Relaxed structures from a DFT study of interstitial Ag in GaN (P63mc)

They can include metastable forms and reference structures, such as a clean host or a free molecule. Learned potentials proposed many of the starting structures, and made any amorphous part.

A periodic cell (AgGa78N78, charge +1), relaxed in HSE06:
157
Lattice="11.1438 -2.7574 5.1846 -1.592 -8.2721 10.3692 6.3679 -5.5148 -10.3692" pbc="T T T"
N 7.976 -6.432 -8.42
Ga 6.406 -7.349 -7.766
N 12.738 -7.356 -5.796
N 6.377 -7.348 -5.819
N 9.541 -7.345 -5.83
N 4.768 -4.603 -5.828
Ga 6.364 -9.191 -5.193
Ga 4.789 -6.433 -5.181
Ga 7.956 -6.424 -5.182
Ga 11.12 -6.424 -5.219
N 9.499 -9.173 -3.276
N 15.986 -9.17 -3.283
N 11.102 -6.404 -3.269
N 6.35 -9.185 -3.238
N 4.772 -6.438 -3.232
N 7.949 -6.426 -3.231
N 3.185 -3.677 -3.218
N 6.358 -3.681 -3.225
N 12.758 -9.203 -3.13
Ga 14.504 -10.211 -2.756
Ga 11.021 -10.175 -2.744
Ga 12.733 -7.214 -2.736
Ga 4.768 -10.115 -2.597
Ga 7.921 -10.118 -2.617
Ga 6.365 -7.351 -2.59
Ga 9.532 -7.345 -2.613
Ga 15.932 -7.348 -2.599
Ga 4.775 -4.604 -2.576
Ga 7.95 -4.591 -2.588
Ga 12.852 -9.258 -1.029
N 14.447 -10.178 -0.777
N 11.088 -10.149 -0.785
N 12.747 -7.284 -0.778
N 7.919 -10.127 -0.662
N 9.542 -7.346 -0.655
N 6.37 -12.875 -0.643
N 4.77 -10.123 -0.643
N 6.377 -7.352 -0.633
N 4.779 -4.594 -0.619
N 7.957 -4.59 -0.632
N 11.131 -4.555 -0.643
N 3.199 -1.831 -0.63
N 3.251 -7.388 -0.546
Ga 4.786 -11.952 -0.004
Ga 7.953 -11.961 -0.002
Ga 14.331 -11.96 0.001
Ga 11.144 -11.941 -0.005
Ga 3.192 -9.209 0.033
Ga 6.341 -9.191 -0.004
Ga 9.463 -9.204 -0.048
Ga 4.797 -6.429 0.041
Ga 7.951 -6.424 0.004
Ga 11.114 -6.358 -0.043
Ga 14.328 -6.443 0.008
Ga 6.368 -3.671 0.01
Ga 1.602 -0.922 -0.003
Ga 3.218 -3.65 0.066
Ag 11.784 -8.648 0.907
N 14.328 -11.942 1.947
N 6.36 -9.197 1.948
N 1.592 -6.44 1.938
N 9.562 -14.706 1.961
N 7.957 -11.95 1.951
N 4.782 -11.95 1.951
N 11.137 -11.947 1.953
N 3.188 -9.202 1.979
N 9.54 -9.211 1.959
N 4.79 -6.423 1.99
N 7.965 -6.434 1.961
N 11.158 -6.423 1.961
N 3.204 -3.672 2.005
N 6.376 -3.673 1.971
N 9.549 -3.672 1.961
Ga 6.369 -12.868 2.592
Ga 9.546 -12.871 2.588
Ga 12.738 -12.854 2.592
Ga 4.776 -10.116 2.602
Ga 7.939 -10.118 2.598
N 12.761 -9.208 2.632
Ga 3.178 -7.351 2.576
Ga 6.371 -7.364 2.587
Ga 9.551 -7.354 2.605
Ga 1.591 -4.611 2.574
Ga 4.792 -4.592 2.62
Ga 7.963 -4.595 2.597
Ga 11.149 -4.58 2.59
Ga 3.191 -1.829 2.595
Ga 6.375 -1.835 2.598
Ga 14.377 -10.138 2.677
Ga 11.096 -10.204 2.786
Ga 12.797 -7.27 2.791
N 14.338 -15.615 4.524
N 6.362 -12.865 4.545
N 9.543 -12.866 4.541
N 12.733 -12.853 4.544
N 3.176 -7.362 4.534
N 6.369 -7.372 4.534
N 9.568 -7.367 4.55
N 1.581 -4.603 4.533
N 11.154 -4.594 4.537
N 1.592 -10.121 4.564
N 4.769 -10.119 4.553
N 7.945 -10.11 4.55
N 4.784 -4.594 4.588
N 7.967 -4.601 4.57
N 11.082 -10.155 4.692
N 12.747 -7.279 4.698
Ga 12.761 -14.689 5.148
Ga 12.747 -9.2 5.121
Ga 4.772 -6.466 5.146
Ga 7.962 -6.47 5.145
Ga 3.155 -3.668 5.142
Ga 9.582 -3.657 5.14
Ga 4.771 -11.952 5.19
Ga 11.134 -11.988 5.241
Ga 7.951 -11.946 5.184
Ga 3.182 -9.195 5.186
Ga 6.356 -9.204 5.191
Ga 9.519 -9.195 5.235
Ga 1.591 -6.438 5.173
Ga 11.126 -6.411 5.232
Ga 6.38 -3.68 5.18
N 12.774 -14.683 7.096
N 7.944 -11.94 7.139
N 3.184 -9.197 7.14
N 6.358 -9.197 7.144
N 4.767 -6.48 7.095
N 7.969 -6.501 7.09
N 1.592 -6.438 7.131
N 11.146 -11.975 7.178
N 9.54 -9.204 7.175
N 11.128 -6.427 7.173
Ga 12.751 -12.862 7.801
Ga 9.529 -12.841 7.775
Ga 1.599 -10.105 7.783
Ga 4.77 -10.117 7.783
Ga 7.945 -10.11 7.794
Ga 11.155 -10.115 7.767
Ga 0 -7.355 7.774
Ga 3.171 -7.37 7.775
Ga 6.362 -7.365 7.77
Ga 9.562 -7.382 7.799
N 4.778 -10.107 9.738
N 7.95 -10.1 9.744
N 11.146 -10.112 9.727
N 9.55 -7.361 9.741
N 3.187 -7.348 9.73
N 6.366 -7.34 9.724
Ga 7.941 -11.929 10.379
Ga 11.153 -11.939 10.37
Ga 3.192 -9.184 10.374
Ga 6.362 -9.181 10.374
Ga 9.558 -9.198 10.367
N 11.15 -11.949 12.323
N 6.366 -9.18 12.329
N 9.558 -9.193 12.318
Ga 7.964 -10.099 12.945

A periodic cell (AgGa78N78, charge +2, net moment 1 μB), relaxed in HSE06:
157
Lattice="11.1438 -2.7574 5.1846 -1.592 -8.2721 10.3692 6.3679 -5.5148 -10.3692" pbc="T T T"
N 7.951 -6.451 -8.416
Ga 6.337 -7.366 -7.771
N 6.362 -7.351 -5.823
N 12.767 -7.368 -5.753
N 4.776 -4.611 -5.835
N 9.523 -7.376 -5.704
Ga 6.358 -9.187 -5.188
Ga 4.766 -6.444 -5.181
Ga 11.154 -6.44 -5.156
Ga 7.93 -6.433 -5.141
N 3.176 -3.718 -3.264
N 6.379 -3.738 -3.272
N 6.352 -9.179 -3.236
N 9.557 -9.206 -3.203
N 12.741 -9.193 -3.214
N 15.913 -9.194 -3.24
N 4.769 -6.438 -3.229
N 7.954 -6.447 -3.205
N 11.145 -6.437 -3.212
Ga 4.769 -10.103 -2.591
Ga 7.939 -10.073 -2.606
Ga 11.159 -10.099 -2.574
Ga 14.328 -10.115 -2.586
Ga 9.556 -7.358 -2.585
Ga 12.738 -7.353 -2.589
Ga 15.918 -7.362 -2.597
Ga 6.354 -7.35 -2.58
Ga 4.772 -4.609 -2.598
Ga 7.973 -4.624 -2.575
N 3.132 -1.873 -0.754
N 6.356 -12.86 -0.652
N 7.948 -10.048 -0.654
N 4.773 -10.104 -0.635
N 11.144 -10.116 -0.626
N 14.324 -10.116 -0.636
N 3.185 -7.351 -0.634
N 9.555 -7.35 -0.636
N 12.731 -7.361 -0.641
N 6.358 -7.338 -0.63
N 4.773 -4.584 -0.644
N 7.96 -4.603 -0.632
N 11.135 -4.598 -0.64
Ga 7.919 -11.836 -0.066
Ga 1.468 -0.941 -0.071
Ga 4.759 -11.934 0.003
Ga 11.155 -11.949 0.002
Ga 14.327 -11.949 0.002
Ga 3.185 -9.184 0.01
Ga 6.344 -9.162 0.007
Ga 9.565 -9.174 0.002
Ga 12.738 -9.194 0.003
Ga 14.326 -6.462 -0.03
Ga 4.769 -6.426 0.003
Ga 7.964 -6.438 -0.001
Ga 11.145 -6.436 -0.007
Ga 3.182 -3.682 -0.009
Ga 6.372 -3.693 -0.005
N 7.964 -6.439 1.949
N 11.143 -6.441 1.947
N 3.18 -3.682 1.95
N 6.368 -3.677 1.945
N 9.532 -3.67 1.946
N 14.321 -11.951 1.955
N 4.776 -11.946 1.959
N 7.973 -11.941 1.956
N 11.151 -11.948 1.96
N 3.188 -9.189 1.97
N 6.364 -9.191 1.959
N 9.558 -9.194 1.953
N 12.738 -9.198 1.955
N 1.601 -6.438 1.959
N 4.773 -6.428 1.959
N 9.598 -14.734 2.532
Ga 6.348 -12.858 2.613
Ga 12.746 -12.871 2.607
Ga 4.775 -10.106 2.599
Ga 7.964 -10.084 2.592
Ga 11.156 -10.097 2.598
Ga 14.326 -10.115 2.597
Ga 3.189 -7.353 2.6
Ga 9.551 -7.356 2.589
Ga 12.723 -7.371 2.59
Ga 6.371 -7.344 2.579
Ga 1.579 -4.609 2.586
Ga 4.78 -4.594 2.592
Ga 7.957 -4.61 2.586
Ga 11.101 -4.607 2.559
Ga 6.468 -1.895 2.67
Ga 9.619 -12.739 2.778
Ga 3.1 -1.96 2.772
N 14.327 -15.623 4.549
N 6.381 -12.879 4.55
N 7.971 -10.116 4.536
N 9.548 -7.363 4.54
N 12.735 -7.351 4.546
N 6.377 -7.346 4.526
N 1.589 -4.587 4.54
N 4.772 -4.584 4.542
N 7.944 -4.602 4.539
N 11.084 -4.621 4.516
N 12.737 -12.866 4.561
N 1.6 -10.108 4.589
N 4.782 -10.114 4.572
N 11.153 -10.111 4.552
N 3.186 -7.356 4.576
N 9.561 -12.83 4.672
Ga 6.397 -9.175 5.145
Ga 12.752 -14.694 5.22
Ga 4.773 -11.979 5.152
Ga 7.94 -11.931 5.228
Ga 11.18 -11.926 5.245
Ga 3.195 -9.194 5.181
Ga 9.56 -9.195 5.183
Ga 12.742 -9.19 5.188
Ga 11.131 -6.454 5.181
Ga 1.572 -6.421 5.153
Ga 4.8 -6.422 5.152
Ga 7.966 -6.436 5.18
Ga 3.18 -3.713 5.232
Ga 6.367 -3.694 5.212
Ga 9.515 -3.676 5.18
N 6.43 -9.172 7.092
N 9.569 -9.19 7.133
N 1.556 -6.401 7.108
N 4.813 -6.408 7.102
N 7.965 -6.432 7.134
N 11.142 -6.436 7.133
N 12.743 -14.697 7.166
N 7.951 -11.945 7.165
N 11.159 -11.947 7.182
N 3.204 -9.201 7.254
Ga 1.475 -10.173 7.635
Ga 4.946 -10.206 7.626
Ga 3.184 -7.218 7.639
Ga 9.552 -12.872 7.78
Ga 12.749 -12.865 7.804
Ga 7.998 -10.106 7.785
Ga 11.15 -10.103 7.779
Ga 9.551 -7.354 7.774
Ga -0.018 -7.342 7.753
Ga 6.383 -7.347 7.769
Ga 3.291 -9.252 9.362
N 4.882 -10.17 9.617
N 3.193 -7.289 9.618
N 7.97 -10.105 9.732
N 11.137 -10.102 9.726
N 6.363 -7.358 9.725
N 9.548 -7.349 9.727
Ga 11.12 -11.937 10.335
Ga 7.955 -11.946 10.362
Ga 6.388 -9.186 10.367
Ga 9.55 -9.181 10.368
Ag 2.116 -8.578 11.28
N 11.095 -11.932 12.29
N 6.371 -9.192 12.319
N 9.545 -9.181 12.321
Ga 7.968 -10.109 12.961

A periodic cell (AgGa78N78, charge +2, net moment 1 μB), relaxed in HSE06:
157
Lattice="11.1438 -2.7574 5.1846 -1.592 -8.2721 10.3692 6.3679 -5.5148 -10.3692" pbc="T T T"
N 7.978 -6.434 -8.421
Ga 6.407 -7.35 -7.77
N 12.74 -7.357 -5.794
N 6.379 -7.349 -5.823
N 9.547 -7.346 -5.828
N 4.772 -4.602 -5.829
Ga 6.364 -9.19 -5.192
Ga 4.797 -6.43 -5.188
Ga 7.96 -6.425 -5.186
Ga 11.125 -6.423 -5.216
N 9.505 -9.176 -3.264
N 15.984 -9.173 -3.278
N 11.109 -6.402 -3.262
N 6.349 -9.186 -3.239
N 4.78 -6.436 -3.235
N 7.954 -6.425 -3.233
N 3.193 -3.677 -3.224
N 6.363 -3.68 -3.23
N 12.758 -9.202 -3.116
Ga 11.028 -10.174 -2.735
Ga 14.499 -10.207 -2.743
Ga 12.737 -7.219 -2.731
Ga 4.775 -10.126 -2.599
Ga 7.919 -10.123 -2.626
Ga 6.378 -7.353 -2.593
Ga 9.535 -7.343 -2.617
Ga 15.936 -7.348 -2.6
Ga 4.787 -4.601 -2.578
Ga 7.954 -4.59 -2.591
Ga 12.844 -9.253 -1.007
N 14.436 -10.171 -0.753
N 11.093 -10.146 -0.755
N 12.746 -7.29 -0.751
N 7.902 -10.137 -0.669
N 9.541 -7.346 -0.653
N 11.133 -4.535 -0.654
N 6.366 -12.879 -0.644
N 4.762 -10.119 -0.646
N 3.217 -7.369 -0.569
N 6.369 -7.353 -0.636
N 4.779 -4.595 -0.624
N 7.959 -4.59 -0.635
N 3.195 -1.841 -0.633
Ga 9.43 -9.214 -0.071
Ga 11.105 -6.323 -0.067
Ga 4.784 -11.953 -0.005
Ga 7.949 -11.971 -0.004
Ga 11.143 -11.955 -0.01
Ga 14.333 -11.967 -0.005
Ga 3.185 -9.211 0.027
Ga 6.332 -9.192 -0.005
Ga 4.794 -6.423 0.035
Ga 7.945 -6.421 0.003
Ga 14.34 -6.435 0.001
Ga 6.37 -3.671 0.009
Ga 1.601 -0.924 -0.002
Ga 3.221 -3.656 0.061
Ag 11.669 -8.58 0.911
N 7.96 -11.952 1.948
N 11.141 -11.955 1.949
N 14.33 -11.95 1.945
N 4.783 -11.949 1.949
N 6.363 -9.195 1.945
N 9.562 -14.712 1.959
N 3.19 -9.194 1.97
N 9.545 -9.21 1.953
N 1.595 -6.439 1.972
N 4.784 -6.426 1.981
N 7.961 -6.433 1.959
N 11.159 -6.428 1.956
N 3.2 -3.676 1.997
N 6.374 -3.676 1.97
N 9.55 -3.677 1.958
N 12.783 -9.221 2.532
Ga 6.368 -12.871 2.59
Ga 9.54 -12.882 2.586
Ga 12.741 -12.867 2.592
Ga 4.777 -10.117 2.599
Ga 7.93 -10.125 2.598
Ga 3.188 -7.355 2.595
Ga 6.368 -7.363 2.588
Ga 9.533 -7.344 2.613
Ga 1.594 -4.601 2.595
Ga 4.79 -4.594 2.619
Ga 7.961 -4.593 2.599
Ga 11.149 -4.571 2.592
Ga 3.192 -1.832 2.594
Ga 6.374 -1.839 2.599
Ga 14.429 -10.169 2.669
Ga 11.061 -10.233 2.772
Ga 12.804 -7.226 2.778
N 14.338 -15.62 4.526
N 6.366 -12.865 4.542
N 9.55 -12.861 4.539
N 12.733 -12.857 4.541
N 4.774 -10.117 4.548
N 7.955 -10.109 4.545
N 3.181 -7.362 4.543
N 6.37 -7.37 4.534
N 9.567 -7.365 4.549
N 1.585 -4.6 4.544
N 11.156 -4.603 4.536
N 1.594 -10.117 4.558
N 4.785 -4.595 4.588
N 7.967 -4.601 4.571
N 11.116 -10.135 4.665
N 12.746 -7.317 4.671
Ga 3.162 -3.667 5.15
Ga 9.582 -3.662 5.144
Ga 12.761 -14.695 5.151
Ga 4.777 -11.951 5.186
Ga 11.141 -11.987 5.232
Ga 7.952 -11.946 5.181
Ga 3.188 -9.196 5.187
Ga 6.36 -9.203 5.188
Ga 9.523 -9.192 5.228
Ga 12.748 -9.199 5.213
Ga 4.775 -6.464 5.155
Ga 7.959 -6.466 5.152
Ga 1.594 -6.437 5.177
Ga 11.125 -6.417 5.227
Ga 6.38 -3.68 5.18
N 12.774 -14.682 7.102
N 7.945 -11.938 7.133
N 3.188 -9.199 7.139
N 6.362 -9.197 7.14
N 4.77 -6.477 7.105
N 7.972 -6.497 7.097
N 1.593 -6.442 7.131
N 11.151 -11.965 7.166
N 9.548 -9.206 7.164
N 11.136 -6.431 7.165
Ga 12.753 -12.858 7.795
Ga 9.532 -12.832 7.762
Ga 1.605 -10.098 7.782
Ga 4.775 -10.117 7.781
Ga 7.947 -10.108 7.789
Ga 11.149 -10.117 7.784
Ga 0.001 -7.357 7.773
Ga 3.172 -7.372 7.775
Ga 6.365 -7.368 7.771
Ga 9.566 -7.383 7.794
N 4.779 -10.109 9.735
N 7.952 -10.096 9.739
N 11.148 -10.109 9.733
N 3.184 -7.353 9.73
N 9.554 -7.362 9.737
N 6.367 -7.343 9.725
Ga 7.938 -11.921 10.375
Ga 11.159 -11.933 10.371
Ga 3.192 -9.191 10.372
Ga 6.362 -9.185 10.372
Ga 9.557 -9.197 10.368
N 11.152 -11.953 12.322
N 6.367 -9.186 12.328
N 9.557 -9.198 12.317
Ga 7.965 -10.103 12.947
